Relaxed structures from a DFT study of these cases:
- Mo(CO)6 adsorbed on a full inhibitor layer of 1,3-dimethylimidazol-2-ylidene (bound by IMe → IMe*; 0.9 per nm²) on amorphous Al2O3 with 7.2 OH per nm²
- the reaction Mo(CO)6 → Mo(CO)5* + CO at a full inhibitor layer of 1,3-dimethylimidazol-2-ylidene (bound by IMe → IMe*; 0.9 per nm²) on amorphous Al2O3 with 7.2 OH per nm²

They can include metastable forms and reference structures, such as a clean host or a free molecule. Learned potentials proposed many of the starting structures, and made any amorphous part.

A slab (Al36C11H22MoN2O67), relaxed in r2SCAN+rVV10 with the first 52 atoms held:
139
Lattice="10.3634 0 0 -0.0736 10.699 0 0 0 30" pbc="T T F"
H 0.559 4.656 6
H 9.607 0.713 6.199
H 5.632 10.403 6.731
O 0.467 5.129 6.829
O 9.748 10.666 6.761
H 9.216 6.821 7.071
O 5.081 10.394 7.52
H 5.85 3.325 7.611
H 1.074 0.032 7.696
O 8.667 6.339 7.703
O 9.895 2.857 7.856
O 7.309 9.059 7.923
O 7.394 1.112 8.008
O 5.21 2.731 8.013
O 2.407 3.369 8.13
Al 9.449 4.684 8.081
Al 1.776 5.05 8.104
O 2.843 6.349 8.106
Al 8.641 10.293 8.097
O 1.708 0.529 8.281
Al 1.059 2.227 8.485
Al 5.694 1.061 8.626
O 7.882 4.029 8.639
O 9.609 8.793 8.656
Al 8.473 2.212 8.85
Al 5.698 9.097 8.78
Al 8.071 7.672 8.858
O 3.776 9.044 9.201
Al 3.864 3.176 9.336
O 0.419 4.942 9.326
O 9.387 0.712 9.424
Al 3.141 7.388 9.432
O 4.031 1.361 9.509
O 6.329 7.542 9.528
Al 2.936 10.63 9.5
O 5.972 10.427 9.972
Al 6.879 4.149 10.114
O 0.801 2.328 10.245
O 5.134 4.168 10.174
Al 10.305 8.272 10.16
O 1.593 7.613 10.329
O 9.011 7.104 10.36
O 7.605 2.534 10.503
O 2.728 4.054 10.619
Al 0.226 0.58 10.739
O 4.096 6.629 10.674
Al 0.954 4.024 10.781
O 1.936 10.629 10.955
O 7.274 5.504 11.122
Al 5.875 6.843 11.183
O 9.971 9.604 11.252
Al 4.009 4.947 11.604
Al 5.899 10.118 11.645
Al 8.891 5.94 11.709
O 10.035 4.531 11.943
Al 8.03 1.829 12.09
Al 1.987 7.266 12.074
O 9.749 1.325 12.213
O 6.378 8.447 12.22
O 4.397 10.545 12.5
O 6.876 0.583 12.585
O 2.468 5.643 12.556
O 5.237 5.974 12.621
O 0.269 7.423 12.642
Al 2.563 10.405 12.667
O 4.537 3.562 12.767
Al 10.109 9.121 12.902
O 2.739 8.541 13.041
O 7.696 3.137 13.221
O 2.317 1.445 13.304
O 8.605 5.963 13.499
O 0.899 10.231 13.525
Al 0.422 1.212 13.701
Al 3.509 2.593 13.834
Al 6.038 3.352 13.788
Al 9.527 4.371 13.809
Al 7.07 8.449 13.914
Al 5.4 0.235 14.024
O 8.822 8.652 13.983
O 0.246 2.924 14.343
Al 2.238 5.341 14.291
Al 5.14 6.135 14.32
Al 9.918 6.997 14.412
O 5.092 1.907 14.507
O 0.52 5.479 14.534
H 1.165 3.274 14.642
O 2.635 3.74 14.814
O 3.471 6.565 14.847
O 6.663 9.986 14.794
O 9.445 0.902 14.928
O 5.992 4.691 14.945
O 6.45 7.147 14.914
Al 2.838 8.326 14.899
O 3.997 9.891 14.903
O 0.967 8.032 15.128
O 8.629 4.135 15.429
Al 7.521 5.597 15.585
Al 8.112 10.603 15.634
Al 9.19 2.492 15.853
O 8.916 6.795 15.943
H 0.697 8.547 15.898
H 4.076 9.936 15.868
O 2.006 0.804 16.186
O 7.708 1.494 16.43
H 8.687 7.648 16.368
O 2.984 8.605 16.681
O 8.628 9.41 16.803
H 4.364 4.788 16.871
H 7.016 1.735 17.047
H 4.503 6.557 17.05
H 0.5 3.25 17.209
H 2.644 7.905 17.24
C 2.267 0.87 17.29
O 10.211 2.55 17.269
H 9.646 5.332 17.49
C 7.026 5.465 17.618
C 4.535 5.603 17.574
H 8.794 9.706 17.699
N 5.818 5.445 18.236
H 3.756 5.6 18.334
O 5.647 1.941 18.543
C 9.363 5.303 18.536
N 7.912 5.331 18.639
C 4.598 1.586 18.845
H 9.728 4.386 18.993
H 9.777 6.173 19.049
Mo 2.7 1.015 19.308
C 2.173 2.981 19.296
O 1.916 4.098 19.329
C 3.213 9.735 19.446
O 9.997 0.149 19.643
C 0.725 0.473 19.567
C 5.946 5.307 19.596
O 3.553 8.662 19.634
C 7.274 5.23 19.852
H 5.092 5.284 20.251
H 7.815 5.113 20.774
C 3.051 1.175 21.315
O 3.241 1.276 22.439

A slab (Al36C11H22MoN2O67), relaxed in r2SCAN+rVV10 with the first 52 atoms held:
139
Lattice="10.3634 0 0 -0.0736 10.699 0 0 0 30" pbc="T T F"
H 0.559 4.656 6
H 9.607 0.713 6.199
H 5.632 10.403 6.731
O 0.467 5.129 6.829
O 9.748 10.666 6.761
H 9.216 6.821 7.071
O 5.081 10.394 7.52
H 5.85 3.325 7.611
H 1.074 0.032 7.696
O 8.667 6.339 7.703
O 9.895 2.857 7.856
O 7.309 9.059 7.923
O 7.394 1.112 8.008
O 5.21 2.731 8.013
O 2.407 3.369 8.13
Al 9.449 4.684 8.081
Al 1.776 5.05 8.104
O 2.843 6.349 8.106
Al 8.641 10.293 8.097
O 1.708 0.529 8.281
Al 1.059 2.227 8.485
Al 5.694 1.061 8.626
O 7.882 4.029 8.639
O 9.609 8.793 8.656
Al 8.473 2.212 8.85
Al 5.698 9.097 8.78
Al 8.071 7.672 8.858
O 3.776 9.044 9.201
Al 3.864 3.176 9.336
O 0.419 4.942 9.326
O 9.387 0.712 9.424
Al 3.141 7.388 9.432
O 4.031 1.361 9.509
O 6.329 7.542 9.528
Al 2.936 10.63 9.5
O 5.972 10.427 9.972
Al 6.879 4.149 10.114
O 0.801 2.328 10.245
O 5.134 4.168 10.174
Al 10.305 8.272 10.16
O 1.593 7.613 10.329
O 9.011 7.104 10.36
O 7.605 2.534 10.503
O 2.728 4.054 10.619
Al 0.226 0.58 10.739
O 4.096 6.629 10.674
Al 0.954 4.024 10.781
O 1.936 10.629 10.955
O 7.274 5.504 11.122
Al 5.875 6.843 11.183
O 9.971 9.604 11.252
Al 4.009 4.947 11.604
Al 5.896 10.118 11.645
Al 8.892 5.939 11.709
O 10.036 4.529 11.943
Al 8.029 1.83 12.092
Al 1.987 7.265 12.073
O 9.748 1.324 12.216
O 6.374 8.449 12.22
O 4.394 10.543 12.505
O 6.871 0.584 12.586
O 2.47 5.643 12.556
O 5.235 5.974 12.622
O 0.266 7.418 12.633
Al 2.56 10.405 12.665
O 4.539 3.559 12.766
Al 10.112 9.118 12.9
O 2.735 8.542 13.041
O 7.695 3.136 13.223
O 2.316 1.445 13.302
O 8.602 5.957 13.497
O 0.898 10.23 13.528
Al 0.42 1.212 13.705
Al 3.508 2.592 13.831
Al 6.038 3.352 13.79
Al 9.529 4.37 13.812
Al 7.07 8.452 13.913
Al 5.403 0.234 14.024
O 8.82 8.645 13.968
Al 2.238 5.341 14.291
Al 5.138 6.138 14.322
O 0.249 2.925 14.353
Al 9.911 6.996 14.404
O 5.09 1.904 14.511
O 0.52 5.483 14.531
H 1.171 3.274 14.646
O 2.637 3.74 14.811
O 6.667 9.989 14.798
O 9.451 0.902 14.938
O 5.991 4.693 14.948
O 3.468 6.566 14.852
O 6.447 7.151 14.911
Al 2.828 8.324 14.899
O 4.009 9.869 14.913
O 0.953 8.036 15.117
O 8.633 4.139 15.432
Al 7.522 5.601 15.583
Al 8.105 10.62 15.643
H 0.661 8.6 15.843
Al 9.205 2.499 15.864
O 8.911 6.804 15.932
H 4.1 9.921 15.875
O 2.055 0.914 16.187
O 7.7 1.514 16.418
H 8.682 7.657 16.356
O 2.935 8.597 16.687
O 8.614 9.415 16.801
H 4.479 4.836 16.874
H 6.989 1.808 16.988
C 2.488 0.853 17.236
H 4.404 6.592 17.18
H 2.473 7.943 17.214
O 10.186 2.52 17.303
H 0.537 3.159 17.297
H 9.667 5.176 17.447
C 7.052 5.525 17.617
C 4.559 5.613 17.633
H 8.916 9.704 17.663
N 5.864 5.55 18.27
O 5.686 2.524 18.37
H 3.798 5.45 18.396
C 9.418 5.435 18.469
N 7.97 5.462 18.617
C 4.772 1.908 18.691
H 9.826 6.42 18.701
O 5.054 8.947 18.834
C 4.311 9.809 18.888
H 9.82 4.688 19.149
Mo 3.168 0.765 19.184
O 0.546 9.556 19.516
C 1.457 10.243 19.455
C 2.113 2.461 19.608
C 6.033 5.512 19.632
O 1.596 3.446 19.879
C 7.368 5.454 19.852
H 5.2 5.524 20.313
H 7.936 5.4 20.764
C 3.697 0.694 21.157
O 3.98 0.668 22.266

A slab (Al36C11H22MoN2O67), relaxed in r2SCAN+rVV10 with the first 52 atoms held:
139
Lattice="10.3634 0 0 -0.0736 10.699 0 0 0 30" pbc="T T F"
H 0.559 4.656 6
H 9.607 0.713 6.199
H 5.632 10.403 6.731
O 0.467 5.129 6.829
O 9.748 10.666 6.761
H 9.216 6.821 7.071
O 5.081 10.394 7.52
H 5.85 3.325 7.611
H 1.074 0.032 7.696
O 8.667 6.339 7.703
O 9.895 2.857 7.856
O 7.309 9.059 7.923
O 7.394 1.112 8.008
O 5.21 2.731 8.013
O 2.407 3.369 8.13
Al 9.449 4.684 8.081
Al 1.776 5.05 8.104
O 2.843 6.349 8.106
Al 8.641 10.293 8.097
O 1.708 0.529 8.281
Al 1.059 2.227 8.485
Al 5.694 1.061 8.626
O 7.882 4.029 8.639
O 9.609 8.793 8.656
Al 8.473 2.212 8.85
Al 5.698 9.097 8.78
Al 8.071 7.672 8.858
O 3.776 9.044 9.201
Al 3.864 3.176 9.336
O 0.419 4.942 9.326
O 9.387 0.712 9.424
Al 3.141 7.388 9.432
O 4.031 1.361 9.509
O 6.329 7.542 9.528
Al 2.936 10.63 9.5
O 5.972 10.427 9.972
Al 6.879 4.149 10.114
O 0.801 2.328 10.245
O 5.134 4.168 10.174
Al 10.305 8.272 10.16
O 1.593 7.613 10.329
O 9.011 7.104 10.36
O 7.605 2.534 10.503
O 2.728 4.054 10.619
Al 0.226 0.58 10.739
O 4.096 6.629 10.674
Al 0.954 4.024 10.781
O 1.936 10.629 10.955
O 7.274 5.504 11.122
Al 5.875 6.843 11.183
O 9.971 9.604 11.252
Al 4.009 4.947 11.604
Al 5.899 10.118 11.645
Al 8.89 5.939 11.71
O 10.037 4.533 11.944
Al 8.03 1.828 12.09
Al 1.989 7.267 12.075
O 9.75 1.325 12.213
O 6.379 8.446 12.219
O 4.397 10.545 12.5
O 6.877 0.581 12.585
O 2.469 5.644 12.557
O 5.237 5.974 12.619
O 0.271 7.426 12.646
Al 2.563 10.405 12.668
O 4.536 3.561 12.765
Al 10.108 9.124 12.902
O 2.742 8.541 13.042
O 7.693 3.134 13.218
O 2.317 1.445 13.306
O 8.608 5.962 13.502
O 0.899 10.232 13.524
Al 0.422 1.213 13.702
Al 3.51 2.593 13.834
Al 6.038 3.35 13.784
Al 9.539 4.373 13.811
Al 7.071 8.451 13.912
Al 5.399 0.235 14.024
O 8.822 8.656 13.983
O 0.252 2.924 14.346
Al 2.242 5.341 14.292
Al 5.144 6.134 14.318
Al 9.923 7.001 14.413
O 5.092 1.907 14.506
O 0.524 5.481 14.535
H 1.172 3.272 14.644
O 2.639 3.74 14.816
O 3.477 6.562 14.85
O 6.661 9.986 14.794
O 9.442 0.905 14.927
O 5.997 4.691 14.939
O 6.453 7.147 14.91
Al 2.845 8.325 14.9
O 3.995 9.895 14.905
O 0.976 8.032 15.13
O 8.634 4.136 15.424
Al 7.528 5.601 15.571
Al 8.11 10.603 15.633
Al 9.186 2.492 15.857
O 8.918 6.8 15.941
H 0.721 8.509 15.929
H 4.083 9.93 15.87
O 1.969 0.767 16.196
O 7.701 1.493 16.429
H 8.686 7.653 16.364
O 2.996 8.591 16.684
O 8.623 9.411 16.805
H 4.372 4.656 16.867
H 4.495 6.422 17.047
H 7.021 1.716 17.065
H 0.495 3.235 17.237
H 2.72 7.86 17.236
C 2.202 0.8 17.308
O 10.191 2.548 17.283
H 9.672 5.235 17.464
C 7.038 5.428 17.6
C 4.542 5.47 17.572
H 8.763 9.705 17.706
N 5.835 5.329 18.22
H 3.772 5.457 18.34
C 9.384 5.358 18.501
O 5.601 1.682 18.582
N 7.934 5.278 18.609
C 4.535 1.383 18.884
H 9.723 6.333 18.856
H 9.818 4.565 19.105
Mo 2.607 0.904 19.334
C 2.156 2.889 19.342
O 1.933 4.013 19.385
C 3.026 9.6 19.473
O 9.87 0.157 19.633
C 0.61 0.441 19.567
C 5.976 5.125 19.571
O 3.305 8.51 19.662
C 7.308 5.09 19.818
H 5.128 5.029 20.227
H 7.858 4.948 20.731
C 2.94 1.034 21.346
O 3.123 1.116 22.473

A slab (Al36C5H22N2O61), relaxed in r2SCAN+rVV10 with the first 52 atoms held:
126
Lattice="10.3634 0 0 -0.0736 10.699 0 0 0 27.5" pbc="T T F"
H 0.559 4.656 6
H 9.607 0.713 6.199
H 5.632 10.403 6.731
O 0.467 5.129 6.829
O 9.748 10.666 6.761
H 9.216 6.821 7.071
O 5.081 10.394 7.52
H 5.85 3.325 7.611
H 1.074 0.032 7.696
O 8.667 6.339 7.703
O 9.895 2.857 7.856
O 7.309 9.059 7.923
O 7.394 1.112 8.008
O 5.21 2.731 8.013
O 2.407 3.369 8.13
Al 9.449 4.684 8.081
Al 1.776 5.05 8.104
O 2.843 6.349 8.106
Al 8.641 10.293 8.097
O 1.708 0.529 8.281
Al 1.059 2.227 8.485
Al 5.694 1.061 8.626
O 7.882 4.029 8.639
O 9.609 8.793 8.656
Al 8.473 2.212 8.85
Al 5.698 9.097 8.78
Al 8.071 7.672 8.858
O 3.776 9.044 9.201
Al 3.864 3.176 9.336
O 0.419 4.942 9.326
O 9.387 0.712 9.424
Al 3.141 7.388 9.432
O 4.031 1.361 9.509
O 6.329 7.542 9.528
Al 2.936 10.63 9.5
O 5.972 10.427 9.972
Al 6.879 4.149 10.114
O 0.801 2.328 10.245
O 5.134 4.168 10.174
Al 10.305 8.272 10.16
O 1.593 7.613 10.329
O 9.011 7.104 10.36
O 7.605 2.534 10.503
O 2.728 4.054 10.619
Al 0.226 0.58 10.739
O 4.096 6.629 10.674
Al 0.954 4.024 10.781
O 1.936 10.629 10.955
O 7.274 5.504 11.122
Al 5.875 6.843 11.183
O 9.971 9.604 11.252
Al 4.009 4.947 11.604
Al 5.912 10.119 11.645
Al 8.889 5.94 11.709
O 10.037 4.536 11.943
Al 8.037 1.829 12.084
Al 1.985 7.266 12.079
O 9.755 1.325 12.215
O 6.378 8.437 12.206
O 4.401 10.534 12.491
O 6.893 0.582 12.576
O 2.469 5.644 12.559
O 5.236 5.966 12.622
O 4.54 3.547 12.75
O 0.263 7.432 12.652
Al 2.566 10.393 12.681
Al 10.098 9.129 12.902
O 2.745 8.532 13.051
O 7.706 3.138 13.212
O 2.326 1.435 13.337
O 8.604 5.965 13.503
O 0.9 10.226 13.52
Al 0.43 1.211 13.698
Al 3.514 2.601 13.839
Al 6.044 3.358 13.756
Al 9.542 4.373 13.81
Al 7.056 8.435 13.898
Al 5.351 0.229 14.028
O 8.804 8.688 13.989
O 0.247 2.921 14.336
Al 2.241 5.343 14.298
Al 5.133 6.126 14.324
Al 9.926 7 14.417
O 5.111 1.914 14.511
O 0.522 5.485 14.529
H 1.149 3.27 14.669
O 2.653 3.749 14.809
O 6.602 9.962 14.761
O 9.477 0.874 14.942
O 5.998 4.681 14.931
O 3.473 6.567 14.857
O 6.449 7.136 14.905
Al 2.83 8.33 14.919
O 3.876 9.992 14.897
O 0.962 8.04 15.143
O 8.639 4.129 15.426
Al 7.533 5.598 15.558
Al 8.078 10.59 15.557
Al 9.164 2.474 15.84
O 8.912 6.811 15.933
H 0.685 8.556 15.91
H 3.846 10.118 15.859
O 7.595 1.493 16.304
H 8.663 7.667 16.339
H 6.697 1.827 16.355
O 3.014 8.618 16.683
O 8.579 9.43 16.771
H 4.446 4.766 16.858
H 4.489 6.516 17.193
O 10.135 2.509 17.274
H 2.576 8.008 17.276
H 9.716 5.068 17.367
H 0.241 1.706 17.502
C 7.084 5.427 17.585
C 4.59 5.522 17.628
H 8.398 9.639 17.688
N 5.9 5.371 18.245
C 9.463 5.272 18.399
H 3.833 5.394 18.398
N 8.013 5.263 18.563
H 9.853 6.25 18.686
H 9.885 4.486 19.02
C 6.083 5.184 19.593
C 7.422 5.113 19.793
H 5.258 5.111 20.279
H 7.998 4.958 20.688

A slab (Al36C5H22N2O61), relaxed in r2SCAN+rVV10 with the first 52 atoms held:
126
Lattice="10.3634 0 0 -0.0736 10.699 0 0 0 27.5" pbc="T T F"
H 0.559 4.656 6
H 9.607 0.713 6.199
H 5.632 10.403 6.731
O 0.467 5.129 6.829
O 9.748 10.666 6.761
H 9.216 6.821 7.071
O 5.081 10.394 7.52
H 5.85 3.325 7.611
H 1.074 0.032 7.696
O 8.667 6.339 7.703
O 9.895 2.857 7.856
O 7.309 9.059 7.923
O 7.394 1.112 8.008
O 5.21 2.731 8.013
O 2.407 3.369 8.13
Al 9.449 4.684 8.081
Al 1.776 5.05 8.104
O 2.843 6.349 8.106
Al 8.641 10.293 8.097
O 1.708 0.529 8.281
Al 1.059 2.227 8.485
Al 5.694 1.061 8.626
O 7.882 4.029 8.639
O 9.609 8.793 8.656
Al 8.473 2.212 8.85
Al 5.698 9.097 8.78
Al 8.071 7.672 8.858
O 3.776 9.044 9.201
Al 3.864 3.176 9.336
O 0.419 4.942 9.326
O 9.387 0.712 9.424
Al 3.141 7.388 9.432
O 4.031 1.361 9.509
O 6.329 7.542 9.528
Al 2.936 10.63 9.5
O 5.972 10.427 9.972
Al 6.879 4.149 10.114
O 0.801 2.328 10.245
O 5.134 4.168 10.174
Al 10.305 8.272 10.16
O 1.593 7.613 10.329
O 9.011 7.104 10.36
O 7.605 2.534 10.503
O 2.728 4.054 10.619
Al 0.226 0.58 10.739
O 4.096 6.629 10.674
Al 0.954 4.024 10.781
O 1.936 10.629 10.955
O 7.274 5.504 11.122
Al 5.875 6.843 11.183
O 9.971 9.604 11.252
Al 4.009 4.947 11.604
Al 5.902 10.12 11.645
Al 8.891 5.94 11.711
O 10.037 4.532 11.944
Al 8.031 1.828 12.087
Al 1.986 7.264 12.076
O 9.75 1.328 12.208
O 6.372 8.443 12.213
O 4.395 10.539 12.495
O 6.88 0.583 12.582
O 2.468 5.641 12.557
O 5.237 5.966 12.621
O 0.265 7.421 12.642
Al 2.562 10.395 12.683
O 4.531 3.552 12.758
Al 10.101 9.118 12.899
O 2.739 8.533 13.05
O 7.696 3.141 13.209
O 2.316 1.436 13.339
O 8.601 5.958 13.503
O 0.891 10.226 13.526
Al 0.411 1.207 13.698
Al 3.51 2.596 13.842
Al 6.039 3.36 13.764
Al 9.533 4.371 13.809
Al 7.059 8.445 13.905
Al 5.364 0.233 14.029
O 8.809 8.651 13.97
O 0.247 2.919 14.349
Al 2.238 5.343 14.294
Al 5.134 6.133 14.322
Al 9.916 7 14.415
O 5.105 1.916 14.513
O 0.52 5.484 14.532
H 1.165 3.272 14.644
O 2.636 3.742 14.816
O 6.622 9.975 14.782
O 9.431 0.893 14.911
O 5.992 4.686 14.936
O 3.469 6.564 14.852
O 6.447 7.143 14.905
Al 2.83 8.328 14.918
O 3.894 9.981 14.897
O 0.957 8.039 15.14
O 8.631 4.13 15.421
Al 7.528 5.6 15.561
Al 8.07 10.621 15.607
Al 9.186 2.484 15.845
O 8.91 6.804 15.937
H 0.658 8.613 15.855
H 3.868 10.099 15.86
O 7.646 1.519 16.388
H 8.673 7.657 16.357
H 6.767 1.862 16.555
O 3.021 8.609 16.68
H 4.431 4.805 16.848
O 8.581 9.433 16.781
H 0.705 2.708 17.223
H 4.488 6.555 17.191
O 10.157 2.424 17.28
H 2.532 8.041 17.273
H 9.696 5.105 17.383
C 7.07 5.433 17.59
C 4.578 5.557 17.621
H 8.904 9.768 17.619
N 5.882 5.388 18.243
C 9.441 5.274 18.422
H 3.816 5.436 18.389
N 7.991 5.264 18.574
H 9.829 6.243 18.741
H 9.857 4.472 19.027
C 6.056 5.201 19.593
C 7.392 5.119 19.802
H 5.227 5.139 20.275
H 7.961 4.963 20.701

A slab (Al36C11H22MoN2O67), relaxed in r2SCAN+rVV10 with the first 52 atoms held:
139
Lattice="10.3634 0 0 -0.0736 10.699 0 0 0 30" pbc="T T F"
H 0.559 4.656 6
H 9.607 0.713 6.199
H 5.632 10.403 6.731
O 0.467 5.129 6.829
O 9.748 10.666 6.761
H 9.216 6.821 7.071
O 5.081 10.394 7.52
H 5.85 3.325 7.611
H 1.074 0.032 7.696
O 8.667 6.339 7.703
O 9.895 2.857 7.856
O 7.309 9.059 7.923
O 7.394 1.112 8.008
O 5.21 2.731 8.013
O 2.407 3.369 8.13
Al 9.449 4.684 8.081
Al 1.776 5.05 8.104
O 2.843 6.349 8.106
Al 8.641 10.293 8.097
O 1.708 0.529 8.281
Al 1.059 2.227 8.485
Al 5.694 1.061 8.626
O 7.882 4.029 8.639
O 9.609 8.793 8.656
Al 8.473 2.212 8.85
Al 5.698 9.097 8.78
Al 8.071 7.672 8.858
O 3.776 9.044 9.201
Al 3.864 3.176 9.336
O 0.419 4.942 9.326
O 9.387 0.712 9.424
Al 3.141 7.388 9.432
O 4.031 1.361 9.509
O 6.329 7.542 9.528
Al 2.936 10.63 9.5
O 5.972 10.427 9.972
Al 6.879 4.149 10.114
O 0.801 2.328 10.245
O 5.134 4.168 10.174
Al 10.305 8.272 10.16
O 1.593 7.613 10.329
O 9.011 7.104 10.36
O 7.605 2.534 10.503
O 2.728 4.054 10.619
Al 0.226 0.58 10.739
O 4.096 6.629 10.674
Al 0.954 4.024 10.781
O 1.936 10.629 10.955
O 7.274 5.504 11.122
Al 5.875 6.843 11.183
O 9.971 9.604 11.252
Al 4.009 4.947 11.604
Al 5.902 10.112 11.646
Al 8.887 5.933 11.706
O 10.043 4.537 11.945
Al 8.03 1.829 12.092
Al 1.992 7.275 12.075
O 9.751 1.322 12.218
O 6.383 8.438 12.212
O 4.395 10.527 12.513
O 6.876 0.579 12.583
O 2.473 5.653 12.554
O 5.236 5.975 12.62
O 0.288 7.455 12.666
Al 2.556 10.413 12.666
O 4.545 3.559 12.76
Al 10.104 9.144 12.905
O 2.752 8.544 13.048
O 7.688 3.129 13.218
O 2.32 1.448 13.296
O 8.622 5.982 13.49
O 0.902 10.24 13.533
Al 0.423 1.226 13.714
Al 3.507 2.599 13.828
Al 6.039 3.339 13.793
Al 9.558 4.391 13.821
Al 7.071 8.433 13.906
Al 5.39 0.234 14.022
O 8.819 8.68 13.987
Al 2.246 5.341 14.287
Al 5.154 6.114 14.322
O 0.255 2.934 14.355
Al 9.932 7.018 14.413
O 5.075 1.897 14.502
O 0.534 5.504 14.533
H 1.164 3.274 14.683
O 2.656 3.754 14.8
O 6.625 9.959 14.774
O 9.444 0.909 14.937
O 6.005 4.68 14.946
O 3.488 6.558 14.855
O 6.456 7.135 14.914
Al 2.859 8.31 14.884
O 3.947 9.878 14.957
O 1.004 8.057 15.161
O 8.644 4.152 15.411
Al 7.537 5.602 15.591
Al 8.083 10.603 15.593
Al 9.135 2.498 15.863
O 8.921 6.823 15.932
H 4.118 9.969 15.906
H 0.743 8.436 16.009
O 1.923 1.208 16.255
O 7.578 1.506 16.283
H 8.676 7.683 16.337
O 3.055 8.343 16.746
O 8.615 9.431 16.771
H 4.458 4.314 16.949
H 6.955 1.656 16.995
C 2.255 0.454 17.05
H 4.527 6.08 17.076
H 2.914 7.452 17.072
O 9.975 2.624 17.369
H 9.804 5.135 17.438
C 4.618 5.148 17.631
C 7.109 5.342 17.608
H 8.415 9.553 17.699
H 10.258 1.826 17.814
N 5.936 5.085 18.243
C 4.703 10.589 18.3
O 5.785 0.449 18.367
H 3.871 5.127 18.423
C 9.484 5.388 18.441
Mo 2.838 9.805 18.434
N 8.048 5.164 18.573
H 9.707 6.435 18.652
C 0.922 9.29 18.945
H 9.992 4.736 19.146
O 6.929 8.173 19.225
O 10.233 9.118 19.372
C 6.136 4.755 19.561
C 3.553 8.358 19.695
C 7.475 4.807 19.768
C 2.721 0.426 19.881
H 5.323 4.528 20.227
C 7.285 7.921 20.266
O 3.957 7.536 20.383
O 2.612 1.216 20.716
H 8.062 4.623 20.65

A slab (Al36C10H22MoN2O66), relaxed in r2SCAN+rVV10 with the first 52 atoms held:
137
Lattice="10.3634 0 0 -0.0736 10.699 0 0 0 30" pbc="T T F"
H 0.559 4.656 6
H 9.607 0.713 6.199
H 5.632 10.403 6.731
O 0.467 5.129 6.829
O 9.748 10.666 6.761
H 9.216 6.821 7.071
O 5.081 10.394 7.52
H 5.85 3.325 7.611
H 1.074 0.032 7.696
O 8.667 6.339 7.703
O 9.895 2.857 7.856
O 7.309 9.059 7.923
O 7.394 1.112 8.008
O 5.21 2.731 8.013
O 2.407 3.369 8.13
Al 9.449 4.684 8.081
Al 1.776 5.05 8.104
O 2.843 6.349 8.106
Al 8.641 10.293 8.097
O 1.708 0.529 8.281
Al 1.059 2.227 8.485
Al 5.694 1.061 8.626
O 7.882 4.029 8.639
O 9.609 8.793 8.656
Al 8.473 2.212 8.85
Al 5.698 9.097 8.78
Al 8.071 7.672 8.858
O 3.776 9.044 9.201
Al 3.864 3.176 9.336
O 0.419 4.942 9.326
O 9.387 0.712 9.424
Al 3.141 7.388 9.432
O 4.031 1.361 9.509
O 6.329 7.542 9.528
Al 2.936 10.63 9.5
O 5.972 10.427 9.972
Al 6.879 4.149 10.114
O 0.801 2.328 10.245
O 5.134 4.168 10.174
Al 10.305 8.272 10.16
O 1.593 7.613 10.329
O 9.011 7.104 10.36
O 7.605 2.534 10.503
O 2.728 4.054 10.619
Al 0.226 0.58 10.739
O 4.096 6.629 10.674
Al 0.954 4.024 10.781
O 1.936 10.629 10.955
O 7.274 5.504 11.122
Al 5.875 6.843 11.183
O 9.971 9.604 11.252
Al 4.009 4.947 11.604
Al 5.903 10.113 11.646
Al 8.887 5.931 11.704
O 10.043 4.536 11.945
Al 8.031 1.83 12.092
Al 1.992 7.275 12.075
O 9.751 1.322 12.218
O 6.383 8.438 12.213
O 4.395 10.528 12.511
O 6.876 0.581 12.583
O 2.473 5.654 12.554
O 5.237 5.976 12.621
O 0.289 7.458 12.667
Al 2.556 10.414 12.665
O 4.546 3.56 12.76
Al 10.103 9.146 12.905
O 2.753 8.545 13.047
O 7.691 3.13 13.22
O 2.318 1.45 13.292
O 8.623 5.983 13.487
O 0.903 10.241 13.534
Al 0.423 1.227 13.715
Al 3.506 2.6 13.826
Al 6.04 3.338 13.792
Al 9.554 4.392 13.824
Al 7.07 8.429 13.908
Al 5.39 0.235 14.02
O 8.819 8.68 13.989
Al 2.244 5.342 14.286
Al 5.155 6.114 14.322
O 0.251 2.935 14.359
Al 9.93 7.018 14.41
O 5.074 1.898 14.502
O 0.532 5.505 14.534
H 1.161 3.276 14.685
O 2.654 3.754 14.798
O 6.624 9.958 14.773
O 9.442 0.907 14.937
O 6.004 4.679 14.947
O 3.487 6.558 14.854
O 6.455 7.134 14.919
Al 2.86 8.31 14.882
O 3.946 9.882 14.952
O 1.005 8.057 15.162
O 8.642 4.153 15.419
Al 7.53 5.595 15.609
Al 8.08 10.604 15.593
Al 9.136 2.499 15.864
O 8.915 6.822 15.932
H 4.114 9.977 15.901
H 0.744 8.442 16.007
O 1.904 1.203 16.223
O 7.577 1.507 16.282
H 8.673 7.68 16.343
O 3.064 8.35 16.742
O 8.594 9.425 16.774
H 4.446 4.25 16.895
C 2.229 0.454 17.026
H 6.945 1.659 16.985
H 4.485 6.013 17.042
H 2.932 7.46 17.074
O 9.983 2.591 17.371
H 9.695 5.633 17.521
C 4.584 5.077 17.589
C 7.077 5.321 17.626
H 8.509 9.593 17.713
H 10.269 1.779 17.787
N 5.891 5.029 18.225
C 4.662 10.671 18.282
O 5.722 0.568 18.355
H 3.824 5.034 18.367
Mo 2.829 9.823 18.417
C 9.435 5.342 18.532
N 7.99 5.154 18.618
H 9.924 4.398 18.762
C 0.929 9.251 18.935
H 9.725 6.127 19.232
O 10.246 9.046 19.363
C 6.062 4.686 19.544
C 3.614 8.408 19.675
C 7.391 4.763 19.79
C 2.677 0.443 19.859
H 5.234 4.432 20.182
O 4.07 7.61 20.359
O 2.555 1.229 20.695
H 7.958 4.579 20.685
